Relaxed structures from a DFT study of a Ge dangling bond (backed by two Ge and one O) near the interface of SiO2 on Ge(001)

They can include metastable forms and reference structures, such as a clean host or a free molecule. Learned potentials proposed many of the starting structures, and made any amorphous part.

A reaction's end (Ge96H5O71Si30, net moment 1 μB), relaxed in HSE06:
202
Lattice="11.3532 0 0 0 11.3532 0 -0.0758 -0.4005 28.642" pbc="T T T"
O 11.31 5.71 0.391
O 5.626 11.216 0.382
Ge 9.837 10.112 0.637
Ge 6.923 6.868 0.803
Ge 10.263 4.381 0.897
Ge 6.686 1.109 1.046
Ge 3.637 3.685 1.05
Ge 1.99 1.845 1.103
Ge 1.128 6.793 1.143
Ge 4.5 10.04 1.052
Ge 8.418 5.467 2.161
Ge 11.167 8.577 2.159
Ge 0.043 2.737 2.3
Ge 5.639 8.328 2.323
Ge 8.431 11.265 2.268
Ge 5.451 2.719 2.366
Ge 2.697 5.463 2.427
Ge 2.844 11.287 2.368
Ge 9.805 7.022 3.582
Ge 1.318 9.839 3.65
Ge 9.881 1.326 3.655
Ge 7.009 4.111 3.658
Ge 4.172 6.936 3.715
Ge 7.085 9.77 3.717
Ge 4.209 1.265 3.881
Ge 1.309 4.113 3.882
Ge 8.438 2.714 5.088
Ge 5.619 5.535 5.114
Ge 11.204 5.617 5.108
Ge 2.727 8.39 5.079
Ge 8.463 8.358 5.136
Ge 11.278 11.247 5.098
Ge 2.759 2.688 5.24
Ge 5.655 11.172 5.176
Ge 9.815 4.167 6.523
Ge 1.317 6.987 6.537
Ge 7.015 6.958 6.542
Ge 4.155 9.777 6.533
Ge 9.877 9.804 6.53
Ge 1.312 1.273 6.585
Ge 7.057 1.283 6.551
Ge 4.206 4.134 6.572
Ge 11.247 2.74 7.932
Ge 2.752 5.555 7.947
Ge 5.576 8.361 7.939
Ge 5.617 2.696 7.969
Ge 8.413 5.55 7.977
Ge 11.275 8.4 7.978
Ge 2.743 11.198 7.966
Ge 8.456 11.21 7.957
Ge 9.86 1.306 9.349
Ge 6.992 9.789 9.346
Ge 4.173 1.267 9.367
Ge 1.331 4.127 9.365
Ge 7.017 4.12 9.4
Ge 4.171 6.959 9.377
Ge 9.841 6.972 9.392
Ge 1.328 9.808 9.413
Ge 11.256 -0.084 10.791
Ge 2.743 2.681 10.775
Ge 8.442 2.682 10.781
Ge 5.578 5.536 10.8
Ge 11.275 5.544 10.79
Ge 2.771 8.381 10.792
Ge 8.397 8.399 10.791
Ge 5.58 11.19 10.781
Ge 7.021 1.243 12.174
Ge 1.334 1.289 12.245
Ge 4.16 4.083 12.197
Ge 9.871 4.086 12.189
Ge 1.345 6.976 12.199
Ge 6.979 6.974 12.221
Ge 4.159 9.796 12.24
Ge 9.785 9.883 12.178
Ge 8.423 5.504 13.546
Ge 11.261 8.491 13.492
Ge 5.606 2.634 13.565
Ge 2.775 5.528 13.6
Ge 2.718 -0.165 13.675
Ge 8.367 -0.121 13.7
Ge 11.26 2.687 13.666
Ge 5.544 8.373 13.678
Ge 9.909 6.971 14.803
Ge 7.017 4.059 14.946
Ge 4.184 1.253 15.029
Ge 9.813 1.295 15.126
Ge 4.115 6.952 15.101
Ge 1.298 9.761 15.101
Ge 6.949 9.771 15.128
Ge 1.021 3.906 15.494
Ge 0.367 6.172 16.209
Ge 8.681 8.456 16.247
Ge 3.096 2.981 16.34
Ge 5.488 5.325 16.319
Ge 2.21 7.854 16.333
Ge 8.719 3.089 16.386
Ge 5.526 -0.131 16.531
H 9.686 4.262 16.524
Ge 10.975 10.935 16.489
H 0.247 3.108 16.6
O 9.896 9.585 16.797
O 4.232 4.22 16.873
O 6.598 0.989 17.371
O 6.477 5.69 17.754
O 10.887 6.075 17.788
O 8.261 7.661 17.751
H 2.492 8.179 17.799
O 4.594 10.409 17.821
O 2.576 2.323 17.912
O 8.326 2.732 18.08
O 5.697 8.075 18.149
O 11.284 -0.015 18.192
Si 6.944 7.077 18.452
Si 7.027 1.937 18.609
O 1.28 4.487 18.753
Si 5.177 9.381 18.936
O 5.855 2.953 19.02
Si 2.275 3.288 19.166
Si 0.181 5.587 19.181
O 8.98 10.562 19.363
Si 10.581 10.736 19.526
O 3.592 4.022 19.705
O 6.426 10.011 19.712
O 7.324 1.1 19.949
O 0.86 6.869 19.903
O 11.123 9.259 19.886
O 7.301 7.009 20.049
O 4.076 8.903 19.995
O 10.434 4.914 20.133
Si 5.09 3.75 20.171
Si 7.655 10.901 20.206
O 1.688 2.417 20.392
O 5.668 5.2 20.48
O 10.887 0.386 20.754
Si 0.537 8.189 20.781
O 9.589 2.636 21.217
Si 6.935 5.883 21.163
Si 9.62 4.246 21.344
O 8.122 4.811 21.303
O 1.891 8.883 21.331
Si 3.43 8.408 21.381
O 3.409 6.785 21.513
O 5.103 2.979 21.592
O 7.86 10.642 21.778
Si 10.474 1.45 21.887
Si 1.653 2.909 21.935
O 1.711 4.554 21.876
O 11.091 7.689 22.106
Si 2.7 5.704 22.5
O 0.389 2.165 22.581
O 4.214 9.099 22.615
O 6.527 6.398 22.653
O 2.898 2.448 22.836
O 10.341 4.603 22.752
Si 4.271 3.287 22.947
O 9.688 0.664 23.062
Si 8.2 0.061 23.155
O 3.9 4.851 23.189
O 7.197 1.301 23.397
O 1.791 6.593 23.499
O 4.873 0.163 23.578
Si 0.389 7.417 23.57
Si 4.37 10.026 23.93
Si 5.825 1.284 24.238
O 5.142 2.74 24.167
Si 9.94 5.162 24.206
O 8.357 5.367 24.159
Si 7.083 6.327 24.183
O 0.641 8.857 24.243
O 7.994 10.365 24.361
O 10.71 6.558 24.457
O 7.543 7.813 24.573
O 2.926 10.193 24.616
O 5.513 9.411 24.909
Si 7.111 9.256 25.13
Si 1.645 9.514 25.306
O 10.241 4.155 25.437
O 6.148 5.725 25.384
O 6.12 1.015 25.811
O 8.312 2.456 26.078
O 0.812 10.588 26.193
O 2.213 8.332 26.252
Si 9.212 3.7 26.602
H 9.625 7.881 26.65
O 7.526 9.31 26.701
Si 6.892 2.065 26.77
Si 6.544 4.984 26.79
O 6.023 3.447 26.857
O 8.172 4.923 26.947
Si 8.649 8.509 27.564
Si 2.436 8.355 27.843
Si 0.812 10.865 27.792
O 9.941 3.243 27.958
O 1.666 0.851 28.076
O 5.941 5.76 28.085
O 7.21 1.472 28.221
O 3.938 8.79 28.219
H 3.914 3.638 28.254
O 2.048 6.917 28.422
O 10.745 -0.329 28.539
O 1.463 9.518 28.47
O 8.022 7.463 28.601

A reaction's end (Ge96H3O71Si30, net moment 1 μB), relaxed in HSE06:
200
Lattice="11.3532 0 0 0 11.3532 0 -0.0758 -0.4005 28.642" pbc="T T T"
O 11.319 5.701 0.389
O 5.631 11.21 0.387
Ge 9.833 10.109 0.636
Ge 6.927 6.864 0.802
Ge 10.266 4.377 0.895
Ge 6.687 1.108 1.048
Ge 1.995 1.841 1.101
Ge 3.642 3.683 1.051
Ge 1.132 6.79 1.14
Ge 4.504 10.036 1.056
Ge 8.426 5.467 2.163
Ge 11.171 8.575 2.157
Ge 0.05 2.736 2.3
Ge 5.649 8.327 2.325
Ge 8.438 11.268 2.27
Ge 5.456 2.72 2.37
Ge 2.703 5.464 2.427
Ge 2.849 11.287 2.371
Ge 9.813 7.021 3.585
Ge 9.89 1.326 3.66
Ge 7.017 4.111 3.662
Ge 4.181 6.935 3.717
Ge 1.324 9.838 3.651
Ge 7.093 9.772 3.72
Ge 4.215 1.265 3.884
Ge 1.318 4.113 3.883
Ge 8.45 2.716 5.093
Ge 5.629 5.537 5.119
Ge 11.215 5.618 5.111
Ge 2.737 8.391 5.082
Ge 8.474 8.36 5.138
Ge 11.289 11.246 5.104
Ge 2.768 2.691 5.243
Ge 5.665 11.175 5.179
Ge 9.829 4.168 6.529
Ge 1.329 6.987 6.541
Ge 7.027 6.962 6.546
Ge 4.168 9.78 6.536
Ge 9.889 9.803 6.537
Ge 1.324 1.276 6.59
Ge 7.069 1.285 6.556
Ge 4.217 4.134 6.577
Ge 11.262 2.743 7.941
Ge 5.592 8.368 7.944
Ge 5.632 2.7 7.978
Ge 2.765 5.557 7.953
Ge 8.428 5.553 7.98
Ge 11.289 8.4 7.986
Ge 2.759 11.204 7.969
Ge 8.47 11.214 7.963
Ge 4.192 1.269 9.378
Ge 9.873 1.311 9.357
Ge 1.351 4.127 9.378
Ge 7.034 4.128 9.406
Ge 4.187 6.964 9.377
Ge 9.855 6.969 9.401
Ge 1.347 9.814 9.413
Ge 7.009 9.796 9.356
Ge 11.276 -0.08 10.794
Ge 2.768 2.683 10.793
Ge 8.458 2.689 10.792
Ge 5.596 5.543 10.801
Ge 11.293 5.543 10.803
Ge 2.789 8.393 10.789
Ge 8.413 8.402 10.799
Ge 5.603 11.199 10.798
Ge 7.042 1.257 12.198
Ge 4.201 4.093 12.205
Ge 9.89 4.081 12.209
Ge 1.375 6.987 12.187
Ge 6.989 6.984 12.229
Ge 4.182 9.798 12.246
Ge 9.812 9.883 12.183
Ge 1.353 1.285 12.257
Ge 8.438 5.515 13.545
Ge 11.289 8.491 13.496
Ge 5.642 2.651 13.608
Ge 2.791 5.532 13.582
Ge 2.74 -0.17 13.682
Ge 8.402 -0.111 13.711
Ge 11.291 2.686 13.698
Ge 5.56 8.382 13.702
Ge 9.905 6.989 14.799
Ge 4.179 1.271 15.042
Ge 7.086 4.086 15.003
Ge 1.33 4.205 15.053
Ge 4.118 6.949 15.101
Ge 1.327 9.745 15.114
Ge 6.963 9.798 15.147
Ge 9.866 1.291 15.174
Ge 0.337 6.143 16.198
Ge 3.037 3.007 16.299
Ge 5.476 5.314 16.33
Ge 8.683 8.463 16.26
Ge 8.864 3.15 16.448
Ge 2.2 7.825 16.351
Ge 5.54 -0.091 16.545
Ge 11.01 10.907 16.513
O 9.925 9.56 16.822
O 4.223 4.192 16.865
O 6.638 1.02 17.369
O 10.818 5.955 17.744
O 8.261 7.634 17.749
O 2.439 2.344 17.835
O 6.425 5.707 17.785
H 2.502 8.158 17.81
O 4.607 10.462 17.844
O 8.395 2.733 18.111
O 5.717 8.127 18.132
O 11.299 -0.03 18.216
Si 6.928 7.092 18.454
Si 7.064 1.963 18.612
O 1.277 4.511 18.753
Si 5.176 9.41 18.943
O 5.907 3.003 18.995
Si 2.236 3.279 19.132
Si 0.132 5.564 19.161
O 8.954 10.598 19.34
Si 10.555 10.743 19.537
O 3.591 3.947 19.659
O 0.779 6.881 19.846
O 6.407 10.029 19.756
O 11.052 9.259 19.92
O 7.305 1.122 19.961
O 4.066 8.898 19.979
Si 5.091 3.746 20.148
O 10.407 4.88 20.127
O 7.265 7.02 20.055
Si 7.645 10.925 20.215
O 1.642 2.412 20.357
O 5.621 5.21 20.489
O 10.854 0.392 20.767
Si 0.498 8.178 20.77
O 9.546 2.629 21.246
Si 6.899 5.887 21.163
Si 9.584 4.241 21.348
O 8.09 4.815 21.291
O 1.865 8.872 21.288
Si 3.405 8.405 21.358
O 3.38 6.781 21.489
O 5.115 2.965 21.565
O 1.701 4.551 21.846
O 7.886 10.66 21.781
Si 10.454 1.454 21.905
Si 1.637 2.907 21.901
O 11.091 7.657 22.108
Si 2.691 5.693 22.482
O 0.378 2.178 22.572
O 4.179 9.094 22.599
O 10.318 4.611 22.746
O 6.505 6.397 22.658
O 2.894 2.434 22.779
Si 4.267 3.271 22.911
O 9.69 0.672 23.097
Si 8.201 0.067 23.169
O 3.894 4.835 23.154
O 7.191 1.302 23.4
O 1.79 6.571 23.5
O 4.871 0.151 23.561
Si 0.39 7.398 23.573
Si 4.356 10.019 23.916
O 5.119 2.727 24.145
Si 5.812 1.278 24.23
Si 9.926 5.159 24.207
O 8.344 5.369 24.159
Si 7.068 6.327 24.185
O 0.647 8.84 24.239
O 7.979 10.365 24.366
O 10.709 6.545 24.465
O 7.535 7.812 24.57
O 2.917 10.197 24.61
O 5.497 9.397 24.892
Si 7.094 9.252 25.128
Si 1.643 9.508 25.304
O 10.226 4.143 25.43
O 6.136 5.728 25.389
O 6.1 1.013 25.805
O 8.3 2.446 26.078
O 0.807 10.579 26.192
O 2.222 8.331 26.251
Si 9.201 3.69 26.601
H 9.621 7.907 26.637
O 7.503 9.304 26.702
Si 6.877 2.06 26.765
O 6.01 3.444 26.847
Si 6.534 4.98 26.791
O 8.162 4.913 26.944
Si 8.638 8.511 27.559
Si 2.44 8.353 27.842
Si 0.811 10.859 27.79
O 9.935 3.239 27.956
O 1.666 0.845 28.074
O 5.936 5.749 28.093
O 7.195 1.47 28.216
O 3.941 8.787 28.223
H 3.921 3.634 28.256
O 2.05 6.914 28.419
O 10.743 -0.335 28.536
O 1.465 9.514 28.469
O 8.026 7.441 28.579
